Relaxed structures from a DFT study of these cases:
- a 2-atom Pt cluster on bare tetragonal W2N(001), of the β-Mo2N type
- a single Pt adatom on bare tetragonal W2N(001), of the β-Mo2N type
- a 3-atom Pt cluster on bare tetragonal W2N(001), of the β-Mo2N type
- a 4-atom Pt cluster on bare tetragonal W2N(001), of the β-Mo2N type
- a 5-atom Pt cluster on bare tetragonal W2N(001), of the β-Mo2N type
- a 6-atom Pt cluster on bare tetragonal W2N(001), of the β-Mo2N type

They can include metastable forms and reference structures, such as a clean host or a free molecule. Learned potentials proposed many of the starting structures, and made any amorphous part.

A slab (N32Pt5W64), relaxed in RPBE with the first 48 atoms held:
101
Lattice="12.1025 0 0 0 12.1025 0 0 0 24.8" pbc="T T F"
W 3.026 0 2
W 9.077 0 2
W 0 3.026 2
W 6.051 3.026 2
W 3.026 6.051 2
W 9.077 6.051 2
W 0 9.077 2
W 6.051 9.077 2
N 4.538 1.513 2.143
N 10.59 1.513 2.143
N 1.513 4.538 2.143
N 7.564 4.538 2.143
N 4.538 7.564 2.143
N 10.59 7.564 2.143
N 1.513 10.59 2.143
N 7.564 10.59 2.143
W 0 0 2.286
W 6.051 0 2.286
W 3.026 3.026 2.286
W 9.077 3.026 2.286
W 0 6.051 2.286
W 6.051 6.051 2.286
W 3.026 9.077 2.286
W 9.077 9.077 2.286
W 1.513 1.513 3.96
W 7.564 1.513 3.96
W 4.538 4.538 3.96
W 10.59 4.538 3.96
W 1.513 7.564 3.96
W 7.564 7.564 3.96
W 4.538 10.59 3.96
W 10.59 10.59 3.96
N 3.026 0 4.103
N 9.077 0 4.103
N 0 3.026 4.103
N 6.051 3.026 4.103
N 3.026 6.051 4.103
N 9.077 6.051 4.103
N 0 9.077 4.103
N 6.051 9.077 4.103
W 4.538 1.513 4.246
W 10.59 1.513 4.246
W 1.513 4.538 4.246
W 7.564 4.538 4.246
W 4.538 7.564 4.246
W 10.59 7.564 4.246
W 1.513 10.59 4.246
W 7.564 10.59 4.246
W 0.03 6.049 5.981
N 7.549 1.524 6.123
N 4.545 4.539 6.128
N 10.597 4.56 6.147
N 1.517 7.553 6.12
N 4.526 10.585 6.133
N 10.568 10.589 6.137
W 6.025 0.011 6.173
N 1.505 1.503 6.15
W 3.025 3.011 6.202
W 9.07 3.027 6.204
W 6.074 6.043 6.223
N 7.564 7.582 6.157
W 3.013 9.074 6.226
W 9.091 9.075 6.247
W 12.086 12.089 6.234
W 3.041 0.03 6.397
W 9.041 0 6.396
W 6.043 3.044 6.407
W 12.087 3.01 6.365
W 3.072 6.089 6.377
W 9.07 6.078 6.421
W 0.018 9.103 6.372
W 6.057 9.095 6.421
W 4.512 1.521 8.076
W 10.651 1.536 8.116
W 1.487 4.488 8.064
W 7.573 4.576 8.087
N 0.139 6.01 8.078
W 4.544 7.564 8.077
W 7.472 10.707 8.076
W 7.525 1.505 8.155
W 1.472 1.617 8.222
W 4.489 4.582 8.158
W 10.733 7.323 8.216
W 7.487 7.519 8.233
W 1.543 7.74 8.197
W 1.457 10.566 8.157
W 10.684 10.564 8.204
W 4.516 10.652 8.168
W 10.453 4.389 8.268
N 8.891 9.351 8.41
N 0.038 0.034 8.458
N 3.081 3.018 8.482
N 8.975 2.955 8.469
N 6.019 6.027 8.534
N 3.122 9.12 8.5
N 5.973 0.077 8.566
Pt 12.046 3.258 9.981
Pt 12.053 8.97 9.992
Pt 9.233 8.222 10.137
Pt 10.427 5.762 10.405
Pt 10.909 7.85 12.05

A slab (N32Pt6W64), relaxed in PBEsol with the first 48 atoms held:
102
Lattice="12.1025 0 0 0 12.1025 0 0 0 24.8" pbc="T T F"
W 3.026 0 2
W 9.077 0 2
W 0 3.026 2
W 6.051 3.026 2
W 3.026 6.051 2
W 9.077 6.051 2
W 0 9.077 2
W 6.051 9.077 2
N 4.538 1.513 2.143
N 10.59 1.513 2.143
N 1.513 4.538 2.143
N 7.564 4.538 2.143
N 4.538 7.564 2.143
N 10.59 7.564 2.143
N 1.513 10.59 2.143
N 7.564 10.59 2.143
W 0 0 2.286
W 6.051 0 2.286
W 3.026 3.026 2.286
W 9.077 3.026 2.286
W 0 6.051 2.286
W 6.051 6.051 2.286
W 3.026 9.077 2.286
W 9.077 9.077 2.286
W 1.513 1.513 3.96
W 7.564 1.513 3.96
W 4.538 4.538 3.96
W 10.59 4.538 3.96
W 1.513 7.564 3.96
W 7.564 7.564 3.96
W 4.538 10.59 3.96
W 10.59 10.59 3.96
N 3.026 0 4.103
N 9.077 0 4.103
N 0 3.026 4.103
N 6.051 3.026 4.103
N 3.026 6.051 4.103
N 9.077 6.051 4.103
N 0 9.077 4.103
N 6.051 9.077 4.103
W 4.538 1.513 4.246
W 10.59 1.513 4.246
W 1.513 4.538 4.246
W 7.564 4.538 4.246
W 4.538 7.564 4.246
W 10.59 7.564 4.246
W 1.513 10.59 4.246
W 7.564 10.59 4.246
W 3.02 3.024 5.838
W 12.099 0.009 6.13
N 1.511 1.535 6.101
N 7.568 1.487 6.115
W 9.061 3.008 6.149
N 4.525 4.528 6.079
N 10.583 4.54 6.06
W 6.052 6.055 6.138
W 12.087 6.084 6.112
N 7.574 7.549 6.065
N 1.512 7.577 6.079
W 9.129 9.034 6.108
W 3.038 9.088 6.143
N 4.558 10.592 6.109
N 10.603 10.579 6.059
W 6.043 12.101 6.117
W 9.108 0.004 6.32
W 6.052 3.018 6.288
W 12.027 2.972 6.296
W 3.055 6.095 6.271
W 9.126 6.068 6.305
W 12.09 9.036 6.311
W 6.068 9.061 6.317
W 3.011 12.101 6.309
N 3.02 3.176 7.833
W 7.708 10.451 7.928
W 10.557 1.504 7.981
W 1.501 4.529 7.991
W 7.509 4.47 8.041
W 4.475 7.531 8.033
W 10.624 7.531 7.986
W 10.627 10.56 8.05
W 4.345 1.744 8.1
W 7.535 1.657 8.145
W 10.622 4.518 8.052
W 4.712 4.717 8.114
W 1.597 7.44 8.103
W 7.63 7.566 8.054
W 1.588 10.646 8.052
W 4.415 10.624 8.147
N 6.335 11.802 8.132
W 1.434 1.415 8.152
N 12.068 6.056 8.323
N 6.168 6.176 8.34
N 2.99 9.051 8.318
N 12.034 12.087 8.337
N 9.129 3.05 8.361
N 9.205 8.997 8.395
Pt 5.931 3.117 9.837
Pt 2.991 5.72 9.783
Pt 2.96 0.097 9.852
Pt 5.698 0.384 9.896
Pt 2.578 2.866 10.063
Pt 4.384 1.789 11.526

A slab (N32Pt6W64), relaxed in PBEsol with the first 48 atoms held:
102
Lattice="12.1025 0 0 0 12.1025 0 0 0 24.8" pbc="T T F"
W 3.026 0 2
W 9.077 0 2
W 0 3.026 2
W 6.051 3.026 2
W 3.026 6.051 2
W 9.077 6.051 2
W 0 9.077 2
W 6.051 9.077 2
N 4.538 1.513 2.143
N 10.59 1.513 2.143
N 1.513 4.538 2.143
N 7.564 4.538 2.143
N 4.538 7.564 2.143
N 10.59 7.564 2.143
N 1.513 10.59 2.143
N 7.564 10.59 2.143
W 0 0 2.286
W 6.051 0 2.286
W 3.026 3.026 2.286
W 9.077 3.026 2.286
W 0 6.051 2.286
W 6.051 6.051 2.286
W 3.026 9.077 2.286
W 9.077 9.077 2.286
W 1.513 1.513 3.96
W 7.564 1.513 3.96
W 4.538 4.538 3.96
W 10.59 4.538 3.96
W 1.513 7.564 3.96
W 7.564 7.564 3.96
W 4.538 10.59 3.96
W 10.59 10.59 3.96
N 3.026 0 4.103
N 9.077 0 4.103
N 0 3.026 4.103
N 6.051 3.026 4.103
N 3.026 6.051 4.103
N 9.077 6.051 4.103
N 0 9.077 4.103
N 6.051 9.077 4.103
W 4.538 1.513 4.246
W 10.59 1.513 4.246
W 1.513 4.538 4.246
W 7.564 4.538 4.246
W 4.538 7.564 4.246
W 10.59 7.564 4.246
W 1.513 10.59 4.246
W 7.564 10.59 4.246
W 9.072 3.026 5.837
W 6.046 0.003 6.128
W 12.091 0 6.114
N 1.515 1.487 6.114
N 7.563 1.534 6.103
W 3.012 3.008 6.148
N 4.532 4.539 6.06
N 10.576 4.529 6.077
W 0.002 6.059 6.137
W 6.037 6.08 6.113
N 1.523 7.549 6.063
N 7.564 7.577 6.078
W 3.075 9.037 6.106
W 9.092 9.086 6.141
N 4.549 10.579 6.058
N 10.609 10.594 6.106
W 3.058 0.007 6.32
W 0.004 3.021 6.287
W 5.98 2.975 6.298
W 3.076 6.07 6.305
W 9.111 6.098 6.271
W 6.037 9.033 6.311
W 0.017 9.06 6.316
W 9.059 12.1 6.312
N 9.086 3.185 7.829
W 1.656 10.451 7.927
W 4.502 1.505 7.978
W 1.463 4.469 8.039
W 7.557 4.522 7.993
W 4.573 7.533 7.984
W 10.525 7.535 8.032
W 4.571 10.56 8.049
W 7.644 10.64 8.05
W 1.479 1.657 8.142
W 10.4 1.753 8.098
W 4.571 4.521 8.051
W 10.771 4.722 8.111
W 7.64 7.429 8.101
W 1.582 7.571 8.053
W 10.472 10.619 8.143
N 0.279 11.794 8.13
W 7.468 1.406 8.153
N 6.012 6.053 8.326
N 0.122 6.18 8.336
N 9.038 9.045 8.311
N 5.98 12.082 8.335
N 3.077 3.046 8.359
N 3.155 8.996 8.397
Pt 9.009 0.088 9.843
Pt 11.986 3.125 9.832
Pt 9.049 5.717 9.781
Pt 11.749 0.389 9.894
Pt 8.584 2.843 10.056
Pt 10.427 1.809 11.509

A slab (N32Pt6W64), relaxed in PBEsol with the first 48 atoms held:
102
Lattice="12.1025 0 0 0 12.1025 0 0 0 24.8" pbc="T T F"
W 3.026 0 2
W 9.077 0 2
W 0 3.026 2
W 6.051 3.026 2
W 3.026 6.051 2
W 9.077 6.051 2
W 0 9.077 2
W 6.051 9.077 2
N 4.538 1.513 2.143
N 10.59 1.513 2.143
N 1.513 4.538 2.143
N 7.564 4.538 2.143
N 4.538 7.564 2.143
N 10.59 7.564 2.143
N 1.513 10.59 2.143
N 7.564 10.59 2.143
W 0 0 2.286
W 6.051 0 2.286
W 3.026 3.026 2.286
W 9.077 3.026 2.286
W 0 6.051 2.286
W 6.051 6.051 2.286
W 3.026 9.077 2.286
W 9.077 9.077 2.286
W 1.513 1.513 3.96
W 7.564 1.513 3.96
W 4.538 4.538 3.96
W 10.59 4.538 3.96
W 1.513 7.564 3.96
W 7.564 7.564 3.96
W 4.538 10.59 3.96
W 10.59 10.59 3.96
N 3.026 0 4.103
N 9.077 0 4.103
N 0 3.026 4.103
N 6.051 3.026 4.103
N 3.026 6.051 4.103
N 9.077 6.051 4.103
N 0 9.077 4.103
N 6.051 9.077 4.103
W 4.538 1.513 4.246
W 10.59 1.513 4.246
W 1.513 4.538 4.246
W 7.564 4.538 4.246
W 4.538 7.564 4.246
W 10.59 7.564 4.246
W 1.513 10.59 4.246
W 7.564 10.59 4.246
W 0 6.051 5.828
W 0 0 5.952
W 6.051 0 6.115
N 1.517 1.491 6.088
N 7.556 1.51 6.064
W 3.079 2.999 6.148
W 9.044 3.02 6.131
N 4.542 4.537 6.09
N 10.604 4.539 6.089
W 6.051 6.051 6.119
N 1.499 7.563 6.089
N 7.561 7.566 6.09
W 3.059 9.083 6.131
W 9.024 9.104 6.148
N 4.547 10.592 6.064
N 10.586 10.611 6.088
W 3.053 0.052 6.328
W 6.036 3.017 6.34
W 12.057 2.969 6.272
W 9.04 5.975 6.283
W 3.063 6.128 6.284
W 0.046 9.133 6.271
W 6.066 9.086 6.34
W 9.051 12.051 6.328
N 0 6.051 7.798
W 10.643 7.532 7.95
N 0 -0.001 8.008
W 4.55 1.5 7.992
W 10.674 1.532 7.984
W 1.459 4.569 7.95
W 7.619 4.622 8.034
W 4.484 7.48 8.034
W 1.429 10.57 7.985
W 7.553 10.603 7.992
W 7.563 1.484 8.054
W 1.503 1.726 8.142
W 10.473 4.389 8.131
W 4.377 4.621 8.116
W 7.724 7.481 8.116
W 1.629 7.714 8.131
W 10.6 10.376 8.141
W 4.538 10.619 8.054
N 8.995 2.946 8.332
N 6.051 6.051 8.265
N 3.108 9.155 8.332
N 6.051 -0.001 8.36
N 3.099 3.007 8.352
N 9.003 9.095 8.35
Pt 2.585 6.006 9.802
Pt 9.517 6.096 9.802
Pt 12.064 2.162 10.09
Pt 0.039 9.934 10.088
Pt 12.095 4.723 10.172
Pt 0.007 7.373 10.173

A slab (N32Pt6W64), relaxed in PBEsol with the first 48 atoms held:
102
Lattice="12.1025 0 0 0 12.1025 0 0 0 24.8" pbc="T T F"
W 3.026 0 2
W 9.077 0 2
W 0 3.026 2
W 6.051 3.026 2
W 3.026 6.051 2
W 9.077 6.051 2
W 0 9.077 2
W 6.051 9.077 2
N 4.538 1.513 2.143
N 10.59 1.513 2.143
N 1.513 4.538 2.143
N 7.564 4.538 2.143
N 4.538 7.564 2.143
N 10.59 7.564 2.143
N 1.513 10.59 2.143
N 7.564 10.59 2.143
W 0 0 2.286
W 6.051 0 2.286
W 3.026 3.026 2.286
W 9.077 3.026 2.286
W 0 6.051 2.286
W 6.051 6.051 2.286
W 3.026 9.077 2.286
W 9.077 9.077 2.286
W 1.513 1.513 3.96
W 7.564 1.513 3.96
W 4.538 4.538 3.96
W 10.59 4.538 3.96
W 1.513 7.564 3.96
W 7.564 7.564 3.96
W 4.538 10.59 3.96
W 10.59 10.59 3.96
N 3.026 0 4.103
N 9.077 0 4.103
N 0 3.026 4.103
N 6.051 3.026 4.103
N 3.026 6.051 4.103
N 9.077 6.051 4.103
N 0 9.077 4.103
N 6.051 9.077 4.103
W 4.538 1.513 4.246
W 10.59 1.513 4.246
W 1.513 4.538 4.246
W 7.564 4.538 4.246
W 4.538 7.564 4.246
W 10.59 7.564 4.246
W 1.513 10.59 4.246
W 7.564 10.59 4.246
W 9.074 3.025 5.857
W 6.04 0.008 6.126
N 1.496 1.501 6.125
N 7.577 1.523 6.104
W 3.022 3.027 6.127
N 4.54 4.531 6.053
N 10.576 4.533 6.071
W 0.001 6.071 6.127
W 6.038 6.06 6.101
N 1.531 7.549 6.057
N 7.551 7.573 6.078
W 3.066 9.061 6.093
W 9.061 9.068 6.13
N 4.531 10.604 6.063
N 10.624 10.584 6.099
W 0.02 3.036 6.278
W 6.01 2.978 6.296
W 3.084 6.077 6.299
W 9.093 6.071 6.263
W 6.023 9.024 6.303
W 0.022 9.069 6.299
W 0.007 12.086 6.337
W 9.063 12.084 6.315
W 3 12.1 6.357
N 9.144 3.185 7.848
W 4.515 1.51 7.959
W 1.476 4.534 8.012
W 4.595 4.528 8.041
W 7.583 4.501 8.001
W 4.571 7.538 7.973
W 10.509 7.504 8.029
W 1.571 7.592 8.042
W 1.683 10.461 7.993
W 7.566 10.629 8.025
W 7.493 1.385 8.149
W 10.485 1.744 8.107
W 10.786 4.711 8.107
W 7.596 7.384 8.092
W 10.312 10.45 8.118
W 4.599 10.554 8.051
W 1.532 1.785 8.161
N 5.978 0.002 8.347
N 6.007 6.024 8.33
N 0.119 6.207 8.328
N 8.9 8.958 8.319
N 3.128 3.093 8.356
N 3.178 9.009 8.388
N 12.098 11.261 8.38
Pt 9.146 0.095 9.797
Pt 12.088 0.496 9.838
Pt 12.057 3.198 9.829
Pt 9.08 5.746 9.778
Pt 8.536 2.828 10.04
Pt 10.487 1.813 11.391

A slab (N32Pt6W64), relaxed in PBEsol with the first 48 atoms held:
102
Lattice="12.1025 0 0 0 12.1025 0 0 0 24.8" pbc="T T F"
W 3.026 0 2
W 9.077 0 2
W 0 3.026 2
W 6.051 3.026 2
W 3.026 6.051 2
W 9.077 6.051 2
W 0 9.077 2
W 6.051 9.077 2
N 4.538 1.513 2.143
N 10.59 1.513 2.143
N 1.513 4.538 2.143
N 7.564 4.538 2.143
N 4.538 7.564 2.143
N 10.59 7.564 2.143
N 1.513 10.59 2.143
N 7.564 10.59 2.143
W 0 0 2.286
W 6.051 0 2.286
W 3.026 3.026 2.286
W 9.077 3.026 2.286
W 0 6.051 2.286
W 6.051 6.051 2.286
W 3.026 9.077 2.286
W 9.077 9.077 2.286
W 1.513 1.513 3.96
W 7.564 1.513 3.96
W 4.538 4.538 3.96
W 10.59 4.538 3.96
W 1.513 7.564 3.96
W 7.564 7.564 3.96
W 4.538 10.59 3.96
W 10.59 10.59 3.96
N 3.026 0 4.103
N 9.077 0 4.103
N 0 3.026 4.103
N 6.051 3.026 4.103
N 3.026 6.051 4.103
N 9.077 6.051 4.103
N 0 9.077 4.103
N 6.051 9.077 4.103
W 4.538 1.513 4.246
W 10.59 1.513 4.246
W 1.513 4.538 4.246
W 7.564 4.538 4.246
W 4.538 7.564 4.246
W 10.59 7.564 4.246
W 1.513 10.59 4.246
W 7.564 10.59 4.246
W 6.063 6.041 5.838
W 12.079 0.021 6.097
N 1.516 1.522 6.065
N 7.565 1.505 6.078
W 3.025 3.022 6.148
W 9.113 2.99 6.114
N 10.6 4.541 6.071
N 4.548 4.558 6.081
W 0.016 6.059 6.125
N 1.512 7.592 6.074
N 7.539 7.562 6.105
W 9.064 9.08 6.139
N 4.517 10.589 6.09
N 10.574 10.603 6.061
W 6.051 12.09 6.139
W 3.024 9.069 6.174
W 9.058 0.005 6.323
W 5.993 2.97 6.26
W 12.064 3 6.302
W 3.018 6.068 6.29
W 9.128 6.12 6.277
W 0.002 9.122 6.308
W 2.991 12.091 6.328
W 6.032 9.095 6.352
N 6.081 5.915 7.844
W 10.582 1.537 7.971
W 4.608 1.553 8.027
W 7.578 4.51 8.004
W 1.562 4.624 8.03
W 10.595 7.507 8.03
W 7.529 10.595 7.975
W 1.387 10.69 7.963
W 1.449 1.525 8.057
W 7.459 1.65 8.096
W 4.377 4.385 8.113
W 10.489 4.592 8.096
W 4.753 7.346 8.051
W 1.469 7.497 8.097
W 10.56 10.586 8.052
W 4.557 10.667 8.125
W 7.692 7.602 8.157
N 9.124 2.969 8.303
N 12.073 5.999 8.291
N 2.741 9.284 8.278
N 6.081 12.099 8.343
N 12.007 0.05 8.371
N 2.923 2.913 8.351
N 9.093 9.131 8.352
Pt 6.068 3.324 9.788
Pt 9.005 6.033 9.751
Pt 3.115 6.103 9.776
Pt 3.878 8.83 9.906
Pt 6.39 6.207 10.157
Pt 4.636 7.2 11.61

A slab (N32Pt6W64), relaxed in PBEsol with the first 48 atoms held:
102
Lattice="12.1025 0 0 0 12.1025 0 0 0 24.8" pbc="T T F"
W 3.026 0 2
W 9.077 0 2
W 0 3.026 2
W 6.051 3.026 2
W 3.026 6.051 2
W 9.077 6.051 2
W 0 9.077 2
W 6.051 9.077 2
N 4.538 1.513 2.143
N 10.59 1.513 2.143
N 1.513 4.538 2.143
N 7.564 4.538 2.143
N 4.538 7.564 2.143
N 10.59 7.564 2.143
N 1.513 10.59 2.143
N 7.564 10.59 2.143
W 0 0 2.286
W 6.051 0 2.286
W 3.026 3.026 2.286
W 9.077 3.026 2.286
W 0 6.051 2.286
W 6.051 6.051 2.286
W 3.026 9.077 2.286
W 9.077 9.077 2.286
W 1.513 1.513 3.96
W 7.564 1.513 3.96
W 4.538 4.538 3.96
W 10.59 4.538 3.96
W 1.513 7.564 3.96
W 7.564 7.564 3.96
W 4.538 10.59 3.96
W 10.59 10.59 3.96
N 3.026 0 4.103
N 9.077 0 4.103
N 0 3.026 4.103
N 6.051 3.026 4.103
N 3.026 6.051 4.103
N 9.077 6.051 4.103
N 0 9.077 4.103
N 6.051 9.077 4.103
W 4.538 1.513 4.246
W 10.59 1.513 4.246
W 1.513 4.538 4.246
W 7.564 4.538 4.246
W 4.538 7.564 4.246
W 10.59 7.564 4.246
W 1.513 10.59 4.246
W 7.564 10.59 4.246
W 12.094 0.008 5.803
N 7.576 7.541 6.041
W 6.038 0.01 6.111
N 1.509 1.49 6.072
N 7.554 1.52 6.076
W 3.022 3.032 6.144
W 9.02 3.064 6.131
N 4.538 4.53 6.052
N 10.586 4.534 6.082
W 6.05 6.038 6.077
W 12.082 6.037 6.112
N 1.555 7.563 6.098
W 9.072 9.084 6.131
N 4.569 10.576 6.101
N 10.608 10.593 6.096
W 3.111 9.044 6.168
W 6.063 3.037 6.322
W 0.073 3.089 6.251
W 9.062 6.015 6.309
W 3.047 6.063 6.336
W 0.011 9.021 6.29
W 6.074 9.027 6.303
W 9.005 12.018 6.255
W 3.074 12.094 6.303
N 12.024 0.116 7.776
W 10.563 1.531 7.931
W 4.468 1.445 8.035
W 1.424 4.463 8.029
W 4.556 4.538 8.044
W 7.55 4.555 7.976
W 7.624 7.525 8.03
W 10.631 7.625 8.031
W 7.653 10.691 8.034
W 1.31 10.774 8.026
W 7.717 1.45 8.095
W 1.623 1.61 8.111
W 10.648 4.367 8.097
W 1.323 7.427 8.139
W 4.668 7.637 8.094
W 10.538 10.507 8.159
W 4.694 10.593 8.197
N 6.082 0.061 8.264
N 3.089 3.115 8.347
N 8.997 3.088 8.323
N 6.068 6.049 8.315
N 12.004 5.957 8.311
N 9.012 9.038 8.326
N 4.722 9.056 9.415
Pt 2.707 9.104 9.5
Pt 2.842 12.004 9.749
Pt 9.411 0.052 9.78
Pt 12.042 2.565 9.8
Pt 0.068 9.096 9.755
Pt 0.077 11.745 10.239

A slab (N32Pt6W64, net moment 0.2 μB), relaxed in r2SCAN+rVV10 with the first 48 atoms held:
102
Lattice="12.1025 0 0 0 12.1025 0 0 0 24.8" pbc="T T F"
W 3.026 0 2
W 9.077 0 2
W 0 3.026 2
W 6.051 3.026 2
W 3.026 6.051 2
W 9.077 6.051 2
W 0 9.077 2
W 6.051 9.077 2
N 4.538 1.513 2.143
N 10.59 1.513 2.143
N 1.513 4.538 2.143
N 7.564 4.538 2.143
N 4.538 7.564 2.143
N 10.59 7.564 2.143
N 1.513 10.59 2.143
N 7.564 10.59 2.143
W 0 0 2.286
W 6.051 0 2.286
W 3.026 3.026 2.286
W 9.077 3.026 2.286
W 0 6.051 2.286
W 6.051 6.051 2.286
W 3.026 9.077 2.286
W 9.077 9.077 2.286
W 1.513 1.513 3.96
W 7.564 1.513 3.96
W 4.538 4.538 3.96
W 10.59 4.538 3.96
W 1.513 7.564 3.96
W 7.564 7.564 3.96
W 4.538 10.59 3.96
W 10.59 10.59 3.96
N 3.026 0 4.103
N 9.077 0 4.103
N 0 3.026 4.103
N 6.051 3.026 4.103
N 3.026 6.051 4.103
N 9.077 6.051 4.103
N 0 9.077 4.103
N 6.051 9.077 4.103
W 4.538 1.513 4.246
W 10.59 1.513 4.246
W 1.513 4.538 4.246
W 7.564 4.538 4.246
W 4.538 7.564 4.246
W 10.59 7.564 4.246
W 1.513 10.59 4.246
W 7.564 10.59 4.246
W 0 6.051 5.817
W -0.001 0 5.932
W 6.052 0 6.116
N 1.513 1.486 6.102
N 7.558 1.51 6.071
W 9.044 3.02 6.136
N 4.545 4.536 6.098
N 10.607 4.545 6.095
W 6.052 6.051 6.082
N 1.495 7.556 6.096
N 7.557 7.566 6.098
W 3.06 9.083 6.135
N 4.545 10.592 6.07
N 10.589 10.615 6.101
W 3.087 2.993 6.159
W 9.016 9.11 6.158
W 12.047 2.96 6.288
W 9.024 5.961 6.3
W 3.08 6.143 6.3
W 0.055 9.141 6.288
W 3.058 0.056 6.351
W 6.036 3.012 6.361
W 6.067 9.091 6.361
W 9.046 12.048 6.352
N 0 6.051 7.791
W 10.649 7.529 7.95
N 0.001 0.001 7.994
W 4.553 1.497 8.004
W 10.684 1.532 7.985
W 1.454 4.574 7.95
W 7.613 4.634 8.036
W 4.49 7.47 8.036
W 1.42 10.572 7.985
W 7.551 10.607 8.004
W 7.563 1.486 8.07
W 10.459 4.383 8.14
W 4.353 4.608 8.131
W 7.751 7.496 8.131
W 1.646 7.723 8.141
W 4.54 10.619 8.069
W 1.503 1.746 8.161
N 6.052 6.052 8.234
W 10.601 10.358 8.16
N 6.052 0.001 8.388
N 8.984 2.937 8.363
N 3.101 3.001 8.393
N 9.004 9.103 8.392
N 3.12 9.168 8.362
Pt 2.591 6.003 9.82
Pt 9.513 6.101 9.82
Pt 12.071 2.139 10.122
Pt 0.035 9.964 10.121
Pt 12.09 4.713 10.186
Pt 0.015 7.39 10.185

A slab (N32Pt6W64), relaxed in RPBE with the first 48 atoms held:
102
Lattice="12.1025 0 0 0 12.1025 0 0 0 24.8" pbc="T T F"
W 3.026 0 2
W 9.077 0 2
W 0 3.026 2
W 6.051 3.026 2
W 3.026 6.051 2
W 9.077 6.051 2
W 0 9.077 2
W 6.051 9.077 2
N 4.538 1.513 2.143
N 10.59 1.513 2.143
N 1.513 4.538 2.143
N 7.564 4.538 2.143
N 4.538 7.564 2.143
N 10.59 7.564 2.143
N 1.513 10.59 2.143
N 7.564 10.59 2.143
W 0 0 2.286
W 6.051 0 2.286
W 3.026 3.026 2.286
W 9.077 3.026 2.286
W 0 6.051 2.286
W 6.051 6.051 2.286
W 3.026 9.077 2.286
W 9.077 9.077 2.286
W 1.513 1.513 3.96
W 7.564 1.513 3.96
W 4.538 4.538 3.96
W 10.59 4.538 3.96
W 1.513 7.564 3.96
W 7.564 7.564 3.96
W 4.538 10.59 3.96
W 10.59 10.59 3.96
N 3.026 0 4.103
N 9.077 0 4.103
N 0 3.026 4.103
N 6.051 3.026 4.103
N 3.026 6.051 4.103
N 9.077 6.051 4.103
N 0 9.077 4.103
N 6.051 9.077 4.103
W 4.538 1.513 4.246
W 10.59 1.513 4.246
W 1.513 4.538 4.246
W 7.564 4.538 4.246
W 4.538 7.564 4.246
W 10.59 7.564 4.246
W 1.513 10.59 4.246
W 7.564 10.59 4.246
W 0 6.051 5.906
W 0 0 6.004
N 1.517 1.491 6.149
N 7.56 1.511 6.127
N 4.543 10.591 6.126
N 10.585 10.612 6.149
W 6.051 0 6.186
W 3.067 3.009 6.229
W 9.053 3.025 6.215
N 4.54 4.536 6.151
N 10.604 4.543 6.153
W 6.051 6.051 6.196
N 1.498 7.56 6.154
N 7.562 7.566 6.151
W 3.05 9.078 6.215
W 9.036 9.094 6.229
W 3.049 0.042 6.418
W 6.037 3.013 6.425
W 12.065 2.971 6.357
W 9.043 5.987 6.367
W 3.06 6.116 6.368
W 0.038 9.132 6.357
W 6.065 9.089 6.425
W 9.053 12.061 6.418
N 0 6.051 7.913
N 0 0 8.092
W 4.55 1.499 8.102
W 10.678 1.535 8.093
W 1.465 4.565 8.084
W 7.62 4.62 8.142
W 4.484 7.483 8.143
W 10.637 7.538 8.084
W 1.425 10.568 8.093
W 7.553 10.604 8.102
W 7.553 1.488 8.159
W 10.484 4.411 8.241
W 4.393 4.611 8.222
W 7.71 7.492 8.222
W 1.619 7.691 8.242
W 4.549 10.615 8.159
W 1.5 1.712 8.253
W 10.603 10.39 8.253
N 6.052 6.051 8.396
N 6.051 0 8.53
N 8.998 2.943 8.476
N 3.102 3.001 8.503
N 9.001 9.102 8.502
N 3.105 9.159 8.476
Pt 2.654 6.02 9.976
Pt 9.449 6.082 9.976
Pt 12.087 2.074 10.287
Pt 0.016 10.029 10.287
Pt 12.086 4.689 10.36
Pt 0.017 7.414 10.36
